Relaxed structures from a DFT study of S on N's site in YAl3N4 (Cm)

They can include metastable forms and reference structures, such as a clean host or a free molecule. Learned potentials proposed many of the starting structures, and made any amorphous part.

A periodic cell (Al54N71SY18, charge +1), relaxed in r2SCAN:
144
Lattice="-6.4205 -3.2708 -10.0826 -5.9223 -11.4476 0.0128 -11.8446 6.5415 0.0256" pbc="T T T"
Y -18.327 -9.798 -10.055
Y -18.264 -3.292 -10.052
Y -24.107 -8.179 -10.033
Y -18.311 -6.557 -10.042
N -12.249 -13.039 -8.743
N -12.172 -9.805 -8.73
N -17.939 -8.185 -8.747
N -12.177 -6.544 -8.735
N -18.096 -4.927 -8.699
N -12.192 -3.256 -8.735
N -18.117 -1.648 -8.714
N -12.181 0.024 -8.722
N -18.183 1.585 -8.729
N -15.38 -9.835 -8.599
S -21.31 -8.183 -8.628
N -9.512 -8.162 -8.62
N -15.383 -6.526 -8.595
N -21.367 -4.864 -8.565
N -9.541 -4.903 -8.62
N -15.44 -3.282 -8.6
N -9.536 -1.632 -8.616
N -15.45 -0.045 -8.574
Al -10.476 -9.766 -7.985
Al -16.255 -8.182 -8.041
Al -10.483 -6.541 -7.992
Al -16.384 -4.915 -7.967
Al -10.492 -3.266 -7.99
Al -16.415 -1.679 -7.974
Al -10.471 0.006 -7.982
Al -10.634 -12.842 -7.91
Al -16.568 1.389 -7.898
Al -13.642 -9.826 -7.609
Al -13.64 -6.53 -7.613
Al -19.572 -4.902 -7.584
Al -7.803 -4.915 -7.63
Al -13.667 -3.268 -7.625
Al -19.6 -1.635 -7.6
Al -7.793 -1.628 -7.633
Al -13.648 -0.008 -7.599
Al -18.894 -8.183 -7.217
N -7.638 -3.269 -6.656
N -13.544 -11.447 -6.62
N -13.572 -8.178 -6.629
N -7.658 -6.549 -6.63
N -13.531 -4.896 -6.649
N -19.467 -3.271 -6.615
N -13.53 -1.641 -6.631
N -13.454 1.582 -6.552
N -19.375 -6.497 -6.549
N -11.053 -9.804 -6.112
N -17.105 -8.182 -6.146
N -11.071 -6.55 -6.129
N -16.922 -4.87 -6.082
N -11.04 -3.278 -6.122
N -16.986 -1.626 -6.103
N -5.158 -1.6 -6.096
N -10.997 -0.033 -6.099
N -17.026 1.597 -6.075
Al -11.955 -11.421 -5.559
Al -11.953 -8.18 -5.599
Al -6.063 -6.565 -5.571
Al -11.929 -4.905 -5.622
Al -17.857 -3.255 -5.586
Al -6.041 -3.269 -5.613
Al -11.919 -1.651 -5.604
Al -17.823 -6.438 -5.484
Al -11.903 1.524 -5.485
Y -15.123 -8.2 -5.07
Y -15.058 1.643 -5.052
Y -9.119 -9.814 -5.023
Y -20.957 -6.545 -5.023
Y -9.161 -6.542 -5.025
Y -14.99 -4.891 -5.018
Y -9.123 -3.279 -5.022
Y -15.046 -1.608 -5.041
Y -9.082 -0.019 -4.999
N -8.979 -11.464 -3.678
N -9.007 -8.178 -3.683
N -14.923 -6.58 -3.721
N -9.008 -4.91 -3.668
N -14.908 -3.235 -3.692
N -8.985 -1.656 -3.656
N -14.913 0.024 -3.679
N -8.998 1.656 -3.689
N -14.916 3.264 -3.696
N -12.228 -8.192 -3.573
N -6.338 -6.546 -3.563
N -12.257 -4.906 -3.587
N -18.189 -3.256 -3.568
N -6.324 -3.275 -3.578
N -12.226 -1.618 -3.576
N -6.335 0.007 -3.565
N -18.168 -6.547 -3.534
N -12.224 1.623 -3.523
Al -7.308 -8.172 -2.95
Al -13.191 -6.584 -3
Al -13.181 -3.23 -2.985
Al -19.123 -4.899 -2.897
Al -7.299 -4.908 -2.938
Al -7.279 -1.645 -2.93
Al -13.213 -0.002 -2.925
Al -7.288 1.646 -2.946
Al -13.221 3.261 -2.938
Al -10.474 -8.187 -2.563
Al -16.413 -6.568 -2.606
Al -10.49 -4.907 -2.56
Al -4.547 -3.272 -2.595
Al -16.432 -3.235 -2.629
Al -10.471 -1.639 -2.561
Al -16.404 0.012 -2.577
Al -4.551 -0.006 -2.594
Al -10.46 1.626 -2.556
N -16.319 -4.898 -1.704
N -10.341 -9.83 -1.589
N -10.388 -6.55 -1.568
N -4.439 -4.907 -1.606
N -10.379 -3.268 -1.561
N -16.288 -1.633 -1.595
N -4.42 -1.635 -1.611
N -10.342 -0.002 -1.576
N -10.362 3.276 -1.59
N -13.784 -6.559 -1.162
N -7.879 -8.175 -1.092
N -7.871 -4.91 -1.075
N -13.768 -3.246 -1.146
N -7.842 -1.638 -1.068
N -13.774 -0.004 -1.062
N -1.878 0 -1.064
N -7.851 1.644 -1.077
N -13.799 3.265 -1.085
Al -14.638 -4.898 -0.925
Al -8.728 -9.823 -0.556
Al -8.759 -6.545 -0.567
Al -2.83 -4.91 -0.579
Al -8.742 -3.265 -0.562
Al -14.675 -1.63 -0.583
Al -2.807 -1.627 -0.577
Al -8.726 -0.003 -0.555
Al -8.75 3.268 -0.588
Y -5.96 -8.142 -0.025
Y -5.939 -4.9 0.004
Y -5.908 -1.631 0.012
Y -5.913 1.65 0.01
Y -11.887 3.233 -0.01

A periodic cell (Al27N35SY9, charge +1), relaxed in HSE06:
72
Lattice="0 -9.8123 0 9.1326 0 5.0285 -8.6343 -4.9061 5.0669" pbc="T T T"
N 0.061 -8.147 1.314
N 0.06 -1.667 1.313
N 0.133 -4.907 1.375
Al 1.839 -4.905 2.11
Al 1.681 -7.949 2.153
Al 1.681 -1.86 2.153
Al -1.371 -8.168 2.483
Al -1.356 -4.909 2.479
Al -1.371 -1.649 2.483
N -1.229 -9.815 3.441
N 4.719 -4.908 3.437
N 4.83 -8.139 3.503
N -1.264 -6.541 3.483
N -1.264 -3.276 3.483
N 4.831 -1.678 3.503
N -4.656 -6.549 3.883
N -4.655 -3.258 3.883
N -4.631 -9.809 3.954
N 1.234 -8.142 3.974
N 1.257 -4.904 3.979
N 1.234 -1.666 3.974
Al -5.535 -4.904 4.112
Al -5.53 -11.438 4.435
Al -5.53 -8.183 4.435
Al 0.368 -9.811 4.468
Al 0.35 -6.525 4.51
Al 6.33 -4.905 4.462
Al 0.35 -3.284 4.51
Al 6.383 -8.084 4.571
Al 6.384 -1.727 4.571
Y 3.216 -8.19 4.978
Y 3.205 -4.908 5.028
Y 3.216 -1.624 4.977
Y -2.779 -13.107 5.075
Y -2.71 -9.813 5.057
Y -2.779 -6.52 5.075
N 3.356 -9.814 6.338
N 3.362 -6.569 6.335
N 3.362 -3.246 6.335
N -2.572 -11.459 6.389
N -2.572 -8.168 6.389
N -2.376 -4.908 6.377
N -5.839 -11.418 6.55
N 0.093 -9.812 6.493
N 6.035 -8.176 6.519
N 0.135 -6.573 6.511
S -5.759 -4.904 6.491
N 6.02 -4.906 6.483
N 0.135 -3.238 6.511
N 6.035 -1.636 6.519
N -5.839 -8.203 6.551
Al -0.863 -11.443 7.13
Al 5.051 -9.812 7.112
Al -0.863 -8.181 7.13
Al 5.071 -6.56 7.076
Al -0.696 -4.906 7.101
Al 5.071 -3.251 7.076
Al 1.871 -6.592 7.434
Al 1.871 -3.226 7.433
Al -4.019 -11.448 7.532
Al 1.875 -9.815 7.452
Al -4.019 -8.181 7.532
Al -3.335 -4.909 7.894
N 1.909 -4.909 8.361
N 2 -11.437 8.455
N 2 -8.193 8.454
N -1.385 -11.414 9.014
N -1.384 -8.208 9.014
N -1.495 -4.905 8.992
Y 0.523 -11.405 10.073
Y 0.524 -8.22 10.072
Y 0.504 -4.907 10.087

A periodic cell (Al27N35SY9, net moment 1 μB), relaxed in HSE06:
72
Lattice="0 -9.8123 0 9.1326 0 5.0285 -8.6343 -4.9061 5.0669" pbc="T T T"
N 0.058 -8.136 1.322
N 0.047 -1.665 1.329
N 0.113 -4.885 1.368
Al 1.828 -4.906 2.094
Al 1.691 -7.903 2.165
Al 1.676 -1.853 2.158
Al -1.367 -8.171 2.494
Al -1.363 -4.896 2.483
Al -1.399 -1.651 2.486
Al 4.523 -6.545 2.554
N 4.781 -4.844 3.429
N -1.262 -9.826 3.451
N 4.909 -8.199 3.511
N -1.266 -6.534 3.477
N -1.305 -3.263 3.505
N 4.863 -1.676 3.499
N -4.627 -9.804 3.924
N -4.658 -6.546 3.874
N -4.66 -3.261 3.855
N 1.177 -8.176 3.971
N 1.21 -4.876 3.963
N 1.231 -1.665 3.977
Al -5.539 -4.902 4.088
Al -5.55 -11.431 4.384
Al -5.525 -8.185 4.412
Al 0.345 -9.824 4.471
Al 0.354 -6.528 4.496
Al 6.358 -4.899 4.465
Al 0.327 -3.273 4.511
Al 6.423 -8.093 4.588
Al 6.41 -1.74 4.576
Y 3.213 -8.155 4.882
Y 3.197 -4.963 4.94
Y -8.55 -11.4 5.045
Y 3.234 -1.63 4.962
Y -2.819 -13.101 5.115
Y -2.735 -9.834 5.081
Y -2.78 -6.513 5.056
Y -8.588 -4.899 5.074
N 3.355 -9.802 6.299
N 3.373 -6.583 6.329
N 3.362 -3.278 6.291
N -2.62 -11.464 6.443
N -5.907 -11.391 6.395
N -2.556 -8.154 6.364
N -2.34 -4.923 6.37
N 0.07 -9.821 6.488
N -5.84 -8.194 6.547
N 6.053 -8.178 6.522
N 0.156 -6.581 6.498
S -5.786 -4.889 6.469
N 6.031 -4.908 6.481
N 0.124 -3.236 6.504
N 6.026 -1.643 6.502
Al 5.041 -9.799 7.087
Al -0.852 -8.18 7.117
Al 5.07 -6.564 7.058
Al -0.657 -4.917 7.094
Al 5.058 -3.268 7.051
Al -0.888 -11.449 7.15
Al 1.875 -9.813 7.408
Al 1.89 -6.6 7.412
Al 1.875 -3.232 7.388
Al -3.989 -8.158 7.528
Al -3.243 -4.929 7.918
N 1.905 -4.911 8.339
N 1.991 -11.438 8.388
N 2.004 -8.202 8.44
N -1.349 -11.415 9.041
N -1.352 -8.205 9.006
N -1.441 -4.931 8.995
Y 0.544 -8.204 10.067

A periodic cell (Al27N35SY9, charge -1), relaxed in HSE06:
72
Lattice="0 -9.8123 0 9.1326 0 5.0285 -8.6343 -4.9061 5.0669" pbc="T T T"
N 0.081 -8.088 1.377
N 0.003 -4.781 1.367
N 0.043 -1.627 1.36
Al 1.765 -4.858 2.015
Al 1.817 -7.706 2.187
Al 1.682 -1.819 2.171
Al -1.33 -8.158 2.549
Al -1.412 -4.872 2.512
Al -1.413 -1.644 2.508
Al 4.632 -6.643 2.732
N -1.295 -9.834 3.487
N -1.312 -6.505 3.519
N 4.848 -4.859 3.479
N 4.905 -1.696 3.515
N -1.353 -3.237 3.55
N 5.036 -8.272 3.66
N -4.679 -6.547 3.841
N -4.686 -3.248 3.823
N -4.616 -9.792 3.873
N 1.171 -4.876 3.925
N 1.105 -8.169 3.995
N 1.23 -1.658 3.99
Al -5.548 -4.897 4.059
Al -5.617 -11.394 4.269
Al -5.526 -8.201 4.367
Al 0.319 -9.815 4.481
Al 0.316 -6.528 4.505
Al 6.414 -4.912 4.513
Al 0.301 -3.273 4.508
Al 6.452 -1.759 4.6
Al 6.53 -8.116 4.683
Y 3.182 -8.19 4.814
Y 3.172 -4.99 4.871
Y 3.249 -1.65 4.952
Y -8.509 -14.658 5.127
Y -8.448 -11.354 5.087
Y -2.772 -9.888 5.111
Y -2.827 -6.527 5.085
Y -2.877 -13.132 5.155
N -6.252 -11.217 6.024
N 3.361 -3.328 6.245
N 3.365 -9.81 6.266
N 3.375 -6.611 6.266
N -2.561 -8.188 6.363
N -2.324 -4.947 6.404
S -5.776 -4.845 6.446
N -2.625 -11.515 6.496
N 0.042 -9.833 6.479
N 0.158 -6.598 6.502
N 6.019 -4.914 6.503
N 0.116 -3.268 6.484
N 6.026 -1.655 6.5
N -5.834 -8.161 6.57
N 6.095 -8.177 6.575
Al 5.067 -6.576 7.037
Al 5.045 -3.283 7.036
Al 5.057 -9.784 7.061
Al -0.852 -8.199 7.111
Al -0.627 -4.943 7.114
Al -0.867 -11.479 7.185
Al 1.851 -9.826 7.348
Al 1.862 -3.261 7.334
Al 1.902 -6.62 7.38
Al -3.961 -8.186 7.561
Al -3.156 -4.948 7.988
N 1.937 -11.461 8.254
N 1.902 -4.932 8.309
N 2.009 -8.226 8.402
N -1.329 -8.216 9.006
N -1.356 -4.976 9.028
N -1.306 -11.428 9.072
Y 0.561 -8.138 10.05

A periodic cell (Al27N35SY9, charge +1), relaxed in DD-RSH-CAM:
72
Lattice="0 -9.8123 0 9.1326 0 5.0285 -8.6343 -4.9061 5.0669" pbc="T T T"
N 0.056 -8.143 1.314
N 0.056 -1.67 1.313
N 0.132 -4.907 1.373
Al 1.834 -4.904 2.111
Al 1.671 -7.944 2.155
Al 1.672 -1.865 2.155
Al -1.37 -8.168 2.484
Al -1.351 -4.909 2.479
Al -1.37 -1.65 2.483
N -1.23 -9.815 3.442
N 4.724 -4.909 3.438
N 4.837 -8.141 3.506
N -1.261 -6.541 3.485
N -1.261 -3.276 3.485
N 4.838 -1.676 3.507
N -4.654 -6.547 3.881
N -4.653 -3.259 3.88
N -4.632 -9.809 3.952
N 1.233 -8.14 3.974
N 1.256 -4.904 3.98
N 1.232 -1.667 3.974
Al -5.533 -4.904 4.105
Al -5.531 -11.439 4.428
Al -5.531 -8.182 4.428
Al 0.366 -9.81 4.465
Al 0.35 -6.525 4.51
Al 6.331 -4.905 4.46
Al 0.35 -3.284 4.51
Al 6.384 -8.082 4.572
Al 6.385 -1.728 4.572
Y 3.217 -8.19 4.975
Y 3.206 -4.908 5.026
Y 3.217 -1.624 4.975
Y -2.778 -13.109 5.075
Y -2.713 -9.813 5.058
Y -2.777 -6.518 5.075
Y -8.623 -4.907 5.062
N 3.355 -9.814 6.335
N 3.361 -6.569 6.333
N 3.361 -3.247 6.333
N -2.573 -11.46 6.387
N -2.573 -8.167 6.388
N -2.376 -4.908 6.381
N 0.091 -9.811 6.495
N 6.034 -8.174 6.521
N 0.135 -6.572 6.513
S -5.77 -4.903 6.488
N 6.019 -4.906 6.486
N 0.135 -3.24 6.514
N 6.033 -1.637 6.521
N -5.844 -11.417 6.558
N -5.843 -8.204 6.558
Al -0.866 -11.443 7.13
Al 5.047 -9.812 7.109
Al -0.866 -8.181 7.129
Al 5.067 -6.56 7.074
Al -0.698 -4.906 7.098
Al 5.067 -3.251 7.074
Al 1.873 -6.591 7.432
Al 1.873 -3.227 7.432
Al -4.012 -11.449 7.536
Al 1.879 -9.815 7.452
Al -4.013 -8.18 7.536
Al -3.321 -4.909 7.901
N 1.915 -4.909 8.36
N 2.002 -11.438 8.453
N 2.002 -8.192 8.453
N -1.385 -11.414 9.014
N -1.384 -8.208 9.014
N -1.493 -4.905 8.993
Y 0.523 -11.405 10.07
Y 0.524 -8.221 10.07

A periodic cell (Al27N35SY9, charge -1), relaxed in DD-RSH-CAM:
72
Lattice="0 -9.8123 0 9.1326 0 5.0285 -8.6343 -4.9061 5.0669" pbc="T T T"
N 0.056 -8.102 1.366
N -0.006 -4.792 1.366
N 0.036 -1.64 1.361
Al 1.755 -4.876 2.015
Al 1.791 -7.724 2.169
Al 1.669 -1.835 2.178
Al -1.342 -8.159 2.546
Al -1.412 -4.871 2.515
Al -1.414 -1.646 2.511
Al 4.698 -6.631 2.763
N -1.298 -9.834 3.49
N -1.314 -6.508 3.522
N 4.869 -4.845 3.496
N 4.916 -1.69 3.522
N -1.356 -3.238 3.558
N 5.044 -8.275 3.667
N -4.676 -6.546 3.841
N -4.686 -3.248 3.823
N -4.623 -9.797 3.873
N 1.167 -4.88 3.929
N 1.111 -8.167 3.981
N 1.223 -1.662 3.994
Al -5.547 -4.896 4.052
Al -5.631 -11.397 4.272
Al -5.525 -8.2 4.345
Al 0.317 -9.813 4.473
Al 0.314 -6.53 4.498
Al 6.424 -4.904 4.524
Al 0.297 -3.277 4.508
Al 6.456 -1.764 4.605
Al 6.531 -8.119 4.691
Y 3.186 -8.18 4.808
Y 3.173 -4.987 4.862
Y 3.248 -1.648 4.948
Y -8.558 -8.149 5.026
Y -8.506 -14.673 5.126
Y -8.462 -11.362 5.083
Y -2.776 -9.88 5.11
Y -2.825 -6.519 5.088
Y -2.883 -13.124 5.163
N -6.286 -11.236 6.017
N 3.361 -3.321 6.238
N 3.365 -9.805 6.257
N 3.375 -6.604 6.259
N -2.556 -8.18 6.363
S -5.8 -4.855 6.438
N -2.322 -4.94 6.406
N -2.609 -11.504 6.493
N 0.05 -9.825 6.477
N 0.159 -6.595 6.498
N 6.018 -4.911 6.51
N 0.12 -3.269 6.486
N 6.026 -1.656 6.502
N -5.846 -8.175 6.588
N 6.086 -8.177 6.577
Al 5.062 -6.573 7.037
Al 5.038 -3.281 7.037
Al 5.048 -9.786 7.062
Al -0.849 -8.196 7.113
Al -0.624 -4.941 7.105
Al -0.858 -11.473 7.183
Al 1.859 -9.82 7.344
Al 1.867 -3.255 7.33
Al 1.904 -6.611 7.371
Al -3.939 -8.181 7.574
Al -3.124 -4.947 8.004
N 1.933 -11.453 8.249
N 1.907 -4.926 8.304
N 2.011 -8.217 8.394
N -1.315 -8.214 9.011
N -1.351 -4.981 9.028
N -1.321 -11.428 9.067

A periodic cell (Al27N35SY9, net moment 1 μB), relaxed in DD-RSH-CAM:
72
Lattice="0 -9.8123 0 9.1326 0 5.0285 -8.6343 -4.9061 5.0669" pbc="T T T"
N 0.05 -8.136 1.319
N 0.043 -1.667 1.327
N 0.109 -4.886 1.367
Al 1.822 -4.906 2.092
Al 1.68 -7.904 2.161
Al 1.667 -1.859 2.16
Al -1.368 -8.17 2.493
Al -1.361 -4.897 2.484
Al -1.397 -1.652 2.487
Al 4.542 -6.546 2.555
N 4.784 -4.845 3.433
N -1.261 -9.826 3.451
N 4.913 -8.2 3.516
N -1.265 -6.534 3.48
N -1.302 -3.264 3.506
N 4.871 -1.675 3.504
N -4.628 -9.804 3.923
N -4.656 -6.545 3.872
N -4.659 -3.262 3.854
N 1.18 -8.173 3.969
N 1.212 -4.878 3.964
N 1.229 -1.666 3.978
Al -5.539 -4.902 4.082
Al -5.553 -11.432 4.383
Al -5.526 -8.185 4.403
Al 0.344 -9.822 4.466
Al 0.352 -6.529 4.494
Al 6.359 -4.899 4.465
Al 0.327 -3.275 4.508
Al 6.424 -8.091 4.59
Al 6.413 -1.742 4.578
Y 3.214 -8.154 4.883
Y 3.197 -4.961 4.941
Y -8.552 -11.4 5.044
Y 3.234 -1.629 4.959
Y -2.816 -13.103 5.113
Y -2.735 -9.832 5.078
Y -2.779 -6.512 5.058
Y -8.586 -4.901 5.073
N 3.355 -9.801 6.297
N 3.37 -6.581 6.326
N 3.361 -3.275 6.289
N -2.616 -11.463 6.437
N -5.914 -11.392 6.403
N -2.557 -8.155 6.365
N -2.34 -4.922 6.373
N 0.071 -9.819 6.49
N 6.05 -8.176 6.526
N 0.155 -6.58 6.499
S -5.797 -4.891 6.466
N 6.028 -4.907 6.485
N 0.126 -3.238 6.506
N 6.026 -1.644 6.505
N -5.846 -8.196 6.557
Al -0.888 -11.448 7.149
Al 5.037 -9.8 7.086
Al -0.855 -8.181 7.117
Al 5.065 -6.564 7.057
Al -0.659 -4.916 7.09
Al 5.053 -3.266 7.052
Al 1.88 -9.813 7.408
Al 1.891 -6.598 7.41
Al 1.878 -3.231 7.388
Al -3.98 -8.158 7.535
Al -3.227 -4.929 7.928
N 1.909 -4.91 8.336
N 1.992 -11.438 8.388
N 2.006 -8.2 8.437
N -1.35 -11.414 9.04
N -1.351 -8.206 9.007
N -1.441 -4.931 8.995
Y 0.546 -8.205 10.066
